Relaxed crystal structures

BaFe(CO3)2 (C2/m), relaxed in r2SCAN+U:
{"group": "C2/m", "cell": {"a": 8.767, "b": 5.095, "c": 6.358, "beta": 118.28}, "sites": [["Ba", "2a", 0, 0, 0], ["Fe", "2d", 0, 0.5, 0.5], ["C", "4i", 0.2402, 0, 0.7266], ["O", "4i", 0.3887, 0, 0.7342], ["O", "8j", 0.1687, 0.2178, 0.734]]}

Ba3La2Fe3O12 (P1), relaxed in r2SCAN+U:
{"group": "P1", "cell": {"a": 5.697, "b": 5.742, "c": 10.127, "alpha": 89.95, "beta": 74.11, "gamma": 60.34}, "sites": [["Ba", "1a", 0, 0, 0], ["Ba", "1a", 0.0018, 0.4913, 0.5291], ["Ba", "1a", 0.4832, 0.7529, 0.302], ["La", "1a", 0.2423, 0.3767, 0.1446], ["La", "1a", 0.4962, 0.2548, 0.753], ["Fe", "1a", 0.253, 0.8658, 0.6504], ["Fe", "1a", 0.7411, 0.6343, 0.8852], ["Fe", "1a", 0.745, 0.1205, 0.4088], ["O", "1a", 0.0358, 0.7074, 0.7685], ["O", "1a", 0.0545, 0.2078, 0.7685], ["O", "1a", 0.4958, 0.0188, 0.9619], ["O", "1a", 0.4957, 0.4895, 0.5272], ["O", "1a", 0.5018, 0.0069, 0.5315], ["O", "1a", 0.5066, 0.513, 0.9834], ["O", "1a", 0.5265, 0.2262, 0.2891], ["O", "1a", 0.5424, 0.6958, 0.7518], ["O", "1a", 0.9222, 0.5527, 0.0195], ["O", "1a", 0.9675, 0.0141, 0.5449], ["O", "1a", 0.9766, 0.7772, 0.3043], ["O", "1a", 0.9789, 0.2302, 0.3]]}

Ba3La2Fe3O12 (P1), relaxed in r2SCAN+U:
{"group": "P1", "cell": {"a": 5.741, "b": 5.814, "c": 10.566, "alpha": 75.72, "beta": 74.52, "gamma": 60.52}, "sites": [["Ba", "1a", 0, 0, 0], ["Ba", "1a", 0.1441, 0.1324, 0.5815], ["Ba", "1a", 0.4089, 0.3959, 0.7852], ["La", "1a", 0.287, 0.2738, 0.1724], ["La", "1a", 0.5588, 0.5311, 0.3859], ["Fe", "1a", 0.6993, 0.6806, 0.9222], ["Fe", "1a", 0.7849, 0.7679, 0.6628], ["Fe", "1a", 0.8852, 0.8842, 0.3926], ["O", "1a", 0.1232, 0.627, 0.5584], ["O", "1a", 0.1977, 0.9488, 0.3281], ["O", "1a", 0.4577, 0.8752, 0.7876], ["O", "1a", 0.4873, 0.5298, 0.0121], ["O", "1a", 0.5205, 0.9717, 0.0085], ["O", "1a", 0.637, 0.6855, 0.5565], ["O", "1a", 0.6457, 0.1682, 0.2789], ["O", "1a", 0.6918, 0.1291, 0.5417], ["O", "1a", 0.8803, 0.416, 0.8036], ["O", "1a", 0.9023, 0.8554, 0.7884], ["O", "1a", 0.9689, 0.5032, 0.0161], ["O", "1a", 0.9707, 0.5813, 0.3133]]}

Ba3La2Ti3O12 (R3), no spin, relaxed in r2SCAN+U:
{"group": "R3", "cell": {"a": 5.887, "c": 30.494}, "sites": [["La", "3a", 0, 0, 0], ["La", "3a", 0, 0, 0.7401], ["Ba", "3a", 0, 0, 0.137], ["Ba", "3a", 0, 0, 0.8725], ["Ba", "3a", 0, 0, 0.2703], ["Ti", "3a", 0, 0, 0.4069], ["Ti", "3a", 0, 0, 0.4991], ["Ti", "3a", 0, 0, 0.5884], ["O", "9b", 0.0723, 0.3673, 0.0448], ["O", "9b", 0.4379, 0.4735, 0.1221], ["O", "9b", 0.2092, 0.8415, 0.2032], ["O", "9b", 0.4617, 0.4711, 0.2805]]}

Ba3Y2Fe3O12 (P1), relaxed in r2SCAN+U:
{"group": "P1", "cell": {"a": 5.659, "b": 5.688, "c": 10.289, "alpha": 75.07, "beta": 74, "gamma": 60.27}, "sites": [["Ba", "1a", 0, 0, 0], ["Ba", "1a", 0.1482, 0.1481, 0.5572], ["Ba", "1a", 0.4143, 0.4017, 0.7705], ["Y", "1a", 0.2845, 0.2807, 0.1579], ["Y", "1a", 0.552, 0.5426, 0.3692], ["Fe", "1a", 0.7023, 0.6845, 0.9116], ["Fe", "1a", 0.7883, 0.7812, 0.6435], ["Fe", "1a", 0.8798, 0.8894, 0.3688], ["O", "1a", 0.1339, 0.6407, 0.5308], ["O", "1a", 0.2075, 0.9388, 0.2865], ["O", "1a", 0.459, 0.8841, 0.7721], ["O", "1a", 0.4875, 0.5276, 0.0036], ["O", "1a", 0.5227, 0.9833, -0.0013], ["O", "1a", 0.6407, 0.7024, 0.5298], ["O", "1a", 0.6038, 0.2006, 0.2709], ["O", "1a", 0.6984, 0.1515, 0.5202], ["O", "1a", 0.8863, 0.4213, 0.7871], ["O", "1a", 0.906, 0.8654, 0.7719], ["O", "1a", 0.9799, 0.4972, 0.0055], ["O", "1a", 0.9421, 0.5885, 0.2831]]}

Tl2Ba3Fe3O12 (P1), relaxed in r2SCAN+U:
{"group": "P1", "cell": {"a": 5.715, "b": 5.692, "c": 10.27, "alpha": 75.27, "beta": 74.65, "gamma": 59.73}, "sites": [["Ba", "1a", 0, 0, 0], ["Ba", "1a", 0.1556, 0.1365, 0.5469], ["Ba", "1a", 0.4102, 0.407, 0.7672], ["Tl", "1a", 0.3076, 0.2477, 0.1583], ["Tl", "1a", 0.5804, 0.5074, 0.3505], ["Fe", "1a", 0.6975, 0.6871, 0.9119], ["Fe", "1a", 0.7863, 0.773, 0.647], ["Fe", "1a", 0.9022, 0.847, 0.3756], ["O", "1a", 0.1234, 0.6391, 0.5378], ["O", "1a", 0.2395, 0.8849, 0.2867], ["O", "1a", 0.4538, 0.8891, 0.7662], ["O", "1a", 0.4849, 0.5355, 0.0003], ["O", "1a", 0.5059, 1.0103, 0.9893], ["O", "1a", 0.6558, 0.6983, 0.5239], ["O", "1a", 0.6643, 0.1434, 0.2528], ["O", "1a", 0.7052, 0.1487, 0.508], ["O", "1a", 0.8828, 0.425, 0.7882], ["O", "1a", 0.8962, 0.8733, 0.7717], ["O", "1a", 0.9678, 0.5131, 0.0075], ["O", "1a", 0.9893, 0.5216, 0.2954]]}

Ba3Y2Fe3O12 (P1), relaxed in r2SCAN+U:
{"group": "P1", "cell": {"a": 5.744, "b": 5.796, "c": 10.254, "alpha": 106.26, "beta": 90.08, "gamma": 119.7}, "sites": [["Ba", "1a", 0, 0, 0], ["Ba", "1a", 0.1539, 0.312, 0.4517], ["Ba", "1a", 0.7305, 0.466, 0.2164], ["Y", "1a", 0.5765, 0.1511, 0.6874], ["Y", "1a", 0.8854, 0.7675, 0.6238], ["Fe", "1a", 0.291, 0.5808, 0.8401], ["Fe", "1a", 0.356, 0.7195, 0.1136], ["Fe", "1a", 0.4618, 0.9269, 0.3796], ["O", "1a", 0.0361, 0.5453, 0.0034], ["O", "1a", 0.2071, 0.8987, 0.4942], ["O", "1a", 0.2274, 0.4992, 0.2304], ["O", "1a", 0.2331, 0.8089, 0.7496], ["O", "1a", 0.2768, 0.9765, 0.2477], ["O", "1a", 0.4522, 0.4945, 0.0029], ["O", "1a", 0.4991, 0.9535, 0.011], ["O", "1a", 0.5834, 0.558, 0.7516], ["O", "1a", 0.6141, 0.8186, 0.4928], ["O", "1a", 0.6936, 0.9406, 0.2489], ["O", "1a", 0.7033, 0.3266, 0.4979], ["O", "1a", 0.9808, 0.2073, 0.7394]]}

Ba3Fe3O6(BO3)2 (R-3m), relaxed in r2SCAN+U:
{"group": "R-3m", "cell": {"a": 5.402, "c": 31.251}, "sites": [["Ba", "3a", 0, 0, 0], ["Ba", "6c", 0, 0, 0.1982], ["Fe", "3b", 0, 0, 0.5], ["Fe", "6c", 0, 0, 0.4115], ["B", "6c", 0, 0, 0.2875], ["O", "18h", 0.1477, 0.8523, 0.2862], ["O", "18h", 0.1515, 0.8485, 0.5381]]}

Ba3Y2Fe3O12 (R3), relaxed in r2SCAN+U:
{"group": "R3", "cell": {"a": 5.631, "c": 29.635}, "sites": [["Y", "3a", 0, 0, 0], ["Y", "3a", 0, 0, 0.7435], ["Ba", "3a", 0, 0, 0.1286], ["Ba", "3a", 0, 0, 0.869], ["Ba", "3a", 0, 0, 0.6112], ["Fe", "3a", 0, 0, 0.4018], ["Fe", "3a", 0, 0, 0.4989], ["Fe", "3a", 0, 0, 0.248], ["O", "9b", 0.0199, 0.3394, 0.0415], ["O", "9b", 0.4636, 0.4943, 0.1242], ["O", "9b", 0.166, 0.3479, 0.2009], ["O", "9b", 0.3302, 0.174, 0.2774]]}
